Relaxed structures from a DFT study of TiCl4 adsorbed on aminated monoclinic HfO2(001), with 3.8 bridging NH2 and 3.8 bridging OH per nm²

They can include metastable forms and reference structures, such as a clean host or a free molecule. Learned potentials proposed many of the starting structures, and made any amorphous part.

A slab (Cl4H24Hf32N8O64Ti), relaxed in r2SCAN+rVV10 with the first 40 atoms held:
133
Lattice="10.179 0 0 0 10.3684 0 0 0 33" pbc="T T F"
H 4.284 1.05 5.001
H 9.373 1.047 5
H 4.287 6.232 5
H 9.374 6.232 5.001
H 3.098 2.048 5.49
H 8.188 2.046 5.488
H 3.101 7.231 5.486
H 8.187 7.23 5.488
N 3.767 1.36 5.815
N 8.857 1.359 5.814
N 3.769 6.543 5.813
N 8.856 6.543 5.814
O 4.429 3.962 6.258
O 9.518 3.962 6.258
O 4.428 9.146 6.258
O 9.518 9.146 6.258
H 0.518 0.019 6.366
H 5.608 0.019 6.365
H 0.519 5.203 6.365
H 5.607 5.203 6.369
O 1.145 0.739 6.639
O 6.234 0.739 6.64
O 1.146 5.925 6.638
O 6.234 5.923 6.642
Hf 2.993 4.974 7.156
Hf 8.082 4.974 7.157
Hf 2.992 10.159 7.157
Hf 8.082 10.158 7.157
Hf 5.071 2.413 7.383
Hf 10.161 2.412 7.382
Hf 5.071 7.597 7.383
Hf 10.16 7.596 7.383
O 1.775 3.385 7.637
O 6.864 3.384 7.637
O 1.775 8.568 7.637
O 6.864 8.569 7.637
O 3.574 1.24 8.471
O 8.664 1.239 8.471
O 3.574 6.424 8.47
O 8.663 6.423 8.471
O 4.04 3.897 8.775
O 9.13 3.899 8.775
O 4.038 9.08 8.77
O 9.128 9.079 8.768
O 0.781 1.695 9.329
O 5.871 1.692 9.325
O 0.777 6.878 9.335
O 5.873 6.874 9.328
Hf 2.462 2.782 9.659
Hf 7.551 2.78 9.655
Hf 2.465 7.959 9.652
Hf 7.557 7.956 9.655
Hf 4.691 0.225 10.103
Hf 9.789 0.22 10.102
Hf 4.706 5.404 10.111
Hf 9.792 5.404 10.12
O 1.328 4.313 10.365
O 6.419 4.308 10.37
O 1.322 9.486 10.358
O 6.405 9.481 10.355
O 3.124 1.335 11.045
O 8.218 1.332 11.033
O 3.13 6.516 11.05
O 8.21 6.516 11.079
O 3.631 3.844 11.335
O 8.717 3.842 11.33
O 3.619 9.022 11.32
O 8.711 9.015 11.314
O 0.332 0.856 12.008
O 5.429 0.87 11.994
O 0.334 6.039 12.033
O 5.439 6.055 12.013
Hf 7.15 10.146 12.232
Hf 2.07 4.95 12.284
Hf 7.154 4.951 12.287
Hf 2.051 10.128 12.262
Hf 4.288 2.399 12.718
Hf 9.4 2.413 12.708
Hf 4.262 7.568 12.708
Hf 9.363 7.574 12.733
O 0.939 3.427 12.992
O 6.019 3.431 12.993
O 0.869 8.649 13.024
O 5.958 8.672 13.03
O 2.708 1.27 13.602
O 7.818 1.281 13.579
O 2.704 6.463 13.621
O 7.758 6.457 13.711
O 3.215 3.954 13.926
O 8.325 3.969 13.907
O 3.171 9.114 13.886
O 8.25 9.133 13.856
O 4.973 1.776 14.71
O 10.057 1.819 14.737
O 4.962 6.988 14.703
O 9.997 7.026 14.747
Hf 6.782 2.711 14.93
Hf 6.707 7.991 14.916
Hf 1.703 2.745 14.97
Hf 1.653 7.942 14.988
Hf 3.739 0.196 15.219
Hf 8.849 0.206 15.182
Hf 3.74 5.418 15.304
Hf 8.87 5.389 15.303
O 5.591 4.345 15.602
O 0.528 4.452 15.562
O 0.511 9.644 15.695
O 5.609 9.633 15.683
H 1.132 5.176 15.912
H 6.156 5.023 16.017
H 1.138 10.356 15.994
H 6.241 10.355 15.973
O 2.318 1.214 16.128
O 7.394 1.163 16.098
O 2.209 6.384 16.104
O 7.244 6.369 16.269
N 8.072 3.723 16.492
N 8.065 8.945 16.476
N 2.963 8.986 16.534
N 2.924 3.817 16.576
H 8.832 3.07 16.66
H 8.845 8.372 16.784
H 3.587 3.142 16.939
H 3.636 8.305 16.872
H 7.637 9.325 17.313
H 7.603 3.787 17.39
H 2.395 4.15 17.376
H 2.447 9.29 17.353
Cl 9.566 6.286 17.905
Cl 4.841 6.47 17.86
Ti 7.196 6.478 18.144
Cl 7.082 4.717 19.484
Cl 7.197 8.209 19.519

A slab (Cl4H24Hf32N8O64Ti), relaxed in r2SCAN+rVV10 with the first 40 atoms held:
133
Lattice="10.179 0 0 0 10.3684 0 0 0 33" pbc="T T F"
H 4.284 1.05 5.001
H 9.373 1.047 5
H 4.287 6.232 5
H 9.374 6.232 5.001
H 3.098 2.048 5.49
H 8.188 2.046 5.488
H 3.101 7.231 5.486
H 8.187 7.23 5.488
N 3.767 1.36 5.815
N 8.857 1.359 5.814
N 3.769 6.543 5.813
N 8.856 6.543 5.814
O 4.429 3.962 6.258
O 9.518 3.962 6.258
O 4.428 9.146 6.258
O 9.518 9.146 6.258
H 0.518 0.019 6.366
H 5.608 0.019 6.365
H 0.519 5.203 6.365
H 5.607 5.203 6.369
O 1.145 0.739 6.639
O 6.234 0.739 6.64
O 1.146 5.925 6.638
O 6.234 5.923 6.642
Hf 2.993 4.974 7.156
Hf 8.082 4.974 7.157
Hf 2.992 10.159 7.157
Hf 8.082 10.158 7.157
Hf 5.071 2.413 7.383
Hf 10.161 2.412 7.382
Hf 5.071 7.597 7.383
Hf 10.16 7.596 7.383
O 1.775 3.385 7.637
O 6.864 3.384 7.637
O 1.775 8.568 7.637
O 6.864 8.569 7.637
O 3.574 1.24 8.471
O 8.664 1.239 8.471
O 3.574 6.424 8.47
O 8.663 6.423 8.471
O 4.038 3.896 8.769
O 9.128 3.895 8.768
O 4.04 9.081 8.775
O 9.129 9.084 8.776
O 0.778 1.694 9.335
O 5.874 1.689 9.328
O 0.78 6.879 9.329
O 5.87 6.877 9.325
Hf 2.465 2.775 9.653
Hf 7.558 2.772 9.655
Hf 2.462 7.965 9.659
Hf 7.551 7.964 9.656
Hf 4.706 0.219 10.112
Hf 9.792 0.22 10.12
Hf 4.691 5.41 10.103
Hf 9.788 5.403 10.102
O 1.322 4.301 10.359
O 6.405 4.296 10.355
O 1.328 9.496 10.365
O 6.419 9.492 10.371
O 3.123 6.519 11.045
O 8.218 6.516 11.033
O 3.13 1.332 11.051
O 8.21 1.331 11.079
O 3.619 3.838 11.32
O 8.711 3.83 11.314
O 3.63 9.028 11.335
O 8.717 9.026 11.33
O 0.334 0.855 12.033
O 5.439 0.871 12.013
O 0.331 6.04 12.008
O 5.428 6.053 11.994
Hf 7.149 4.961 12.233
Hf 2.051 4.943 12.262
Hf 2.07 10.133 12.285
Hf 7.154 10.134 12.287
Hf 4.261 2.384 12.709
Hf 9.362 2.389 12.734
Hf 4.288 7.582 12.719
Hf 9.4 7.597 12.709
O 0.868 3.464 13.024
O 5.957 3.488 13.031
O 0.938 8.613 12.994
O 6.019 8.614 12.993
O 2.703 1.279 13.621
O 2.708 6.454 13.602
O 7.818 6.464 13.579
O 7.757 1.272 13.711
O 3.17 3.929 13.887
O 8.25 3.947 13.855
O 3.214 9.137 13.927
O 8.325 9.152 13.908
O 4.961 1.803 14.703
O 9.995 1.841 14.748
O 4.973 6.958 14.71
O 10.057 7.002 14.737
Hf 6.707 2.806 14.916
Hf 6.782 7.893 14.93
Hf 1.653 2.757 14.989
Hf 1.702 7.929 14.971
Hf 3.738 5.379 15.219
Hf 8.849 5.389 15.182
Hf 3.739 0.234 15.305
Hf 8.87 0.204 15.305
O 5.589 9.528 15.599
O 0.527 9.634 15.566
O 5.608 4.447 15.685
O 0.512 4.458 15.696
H 1.133 10.359 15.914
H 1.139 5.17 15.995
H 6.239 5.168 15.976
H 6.156 10.207 16.011
O 2.205 1.197 16.105
O 7.397 6.347 16.099
O 2.317 6.397 16.128
O 7.24 1.184 16.27
N 2.963 3.8 16.534
N 8.066 3.759 16.474
N 8.067 8.909 16.493
N 2.925 9.001 16.576
H 8.825 8.255 16.669
H 8.846 3.184 16.781
H 3.637 3.121 16.873
H 3.59 8.327 16.939
H 7.639 4.138 17.312
H 2.447 4.104 17.353
H 7.596 8.981 17.389
H 2.396 9.333 17.376
Cl 9.562 1.104 17.907
Cl 4.835 1.278 17.858
Ti 7.189 1.297 18.144
Cl 7.183 3.032 19.514
Cl 7.08 9.906 19.487

A slab (Cl4H24Hf32N8O64Ti), relaxed in r2SCAN+rVV10 with the first 40 atoms held:
133
Lattice="10.179 0 0 0 10.3684 0 0 0 33" pbc="T T F"
H 4.284 1.05 5.001
H 9.373 1.047 5
H 4.287 6.232 5
H 9.374 6.232 5.001
H 3.098 2.048 5.49
H 8.188 2.046 5.488
H 3.101 7.231 5.486
H 8.187 7.23 5.488
N 3.767 1.36 5.815
N 8.857 1.359 5.814
N 3.769 6.543 5.813
N 8.856 6.543 5.814
O 4.429 3.962 6.258
O 9.518 3.962 6.258
O 4.428 9.146 6.258
O 9.518 9.146 6.258
H 0.518 0.019 6.366
H 5.608 0.019 6.365
H 0.519 5.203 6.365
H 5.607 5.203 6.369
O 1.145 0.739 6.639
O 6.234 0.739 6.64
O 1.146 5.925 6.638
O 6.234 5.923 6.642
Hf 2.993 4.974 7.156
Hf 8.082 4.974 7.157
Hf 2.992 10.159 7.157
Hf 8.082 10.158 7.157
Hf 5.071 2.413 7.383
Hf 10.161 2.412 7.382
Hf 5.071 7.597 7.383
Hf 10.16 7.596 7.383
O 1.775 3.385 7.637
O 6.864 3.384 7.637
O 1.775 8.568 7.637
O 6.864 8.569 7.637
O 3.574 1.24 8.471
O 8.664 1.239 8.471
O 3.574 6.424 8.47
O 8.663 6.423 8.471
O 4.039 3.896 8.768
O 9.128 3.895 8.769
O 4.04 9.085 8.776
O 9.13 9.081 8.775
O 0.785 1.688 9.327
O 5.867 1.695 9.336
O 0.781 6.876 9.324
O 5.87 6.881 9.33
Hf 2.468 2.772 9.655
Hf 7.554 2.775 9.653
Hf 2.462 7.964 9.655
Hf 7.551 7.966 9.659
Hf 4.702 0.22 10.12
Hf 9.796 0.219 10.111
Hf 4.699 5.404 10.102
Hf 9.78 5.409 10.103
O 1.315 4.296 10.355
O 6.412 4.302 10.358
O 1.329 9.491 10.371
O 6.417 9.497 10.365
O 3.128 6.516 11.033
O 8.213 6.519 11.045
O 3.12 1.332 11.079
O 8.22 1.332 11.051
O 3.622 3.83 11.314
O 8.708 3.838 11.321
O 3.628 9.026 11.33
O 8.72 9.028 11.335
O 0.349 0.871 12.013
O 5.423 0.855 12.034
O 5.42 6.039 12.009
O 0.339 6.054 11.994
Hf 2.06 4.961 12.233
Hf 7.14 4.944 12.262
Hf 2.064 10.135 12.287
Hf 7.159 10.134 12.285
Hf 4.273 2.389 12.734
Hf 9.351 2.384 12.708
Hf 4.31 7.598 12.708
Hf 9.377 7.583 12.719
O 0.868 3.488 13.031
O 5.958 3.464 13.024
O 0.929 8.615 12.994
O 6.027 8.612 12.993
O 7.792 1.279 13.621
O 2.728 6.465 13.579
O 7.797 6.454 13.602
O 2.667 1.273 13.711
O 3.16 3.949 13.856
O 8.26 3.93 13.887
O 8.303 9.138 13.926
O 3.235 9.152 13.908
O 4.907 1.841 14.747
O 10.05 1.804 14.703
O 4.968 7.003 14.737
O 10.062 6.96 14.71
Hf 1.616 2.807 14.916
Hf 1.692 7.895 14.931
Hf 6.742 2.758 14.988
Hf 6.791 7.929 14.97
Hf 3.759 5.39 15.182
Hf 8.828 5.38 15.219
Hf 3.78 0.205 15.305
Hf 8.829 0.234 15.303
O 0.501 9.53 15.601
O 5.616 9.636 15.564
O 0.519 4.448 15.685
O 5.601 4.459 15.694
H 6.221 10.359 15.914
H 1.151 5.17 15.975
H 6.227 5.172 15.994
H 1.067 10.21 16.012
O 7.297 1.199 16.104
O 2.305 6.347 16.099
O 7.407 6.398 16.128
O 2.153 1.185 16.27
N 2.975 3.761 16.475
N 8.051 3.802 16.534
N 2.977 8.91 16.494
N 8.014 9.002 16.576
H 3.735 8.257 16.673
H 3.754 3.185 16.784
H 8.725 3.122 16.873
H 8.677 8.325 16.937
H 2.547 4.14 17.312
H 7.535 4.106 17.353
H 2.502 8.98 17.388
H 7.486 9.334 17.377
Cl 4.476 1.101 17.905
Cl 9.93 1.286 17.861
Ti 2.104 1.294 18.145
Cl 2.106 3.027 19.518
Cl 1.993 9.905 19.489
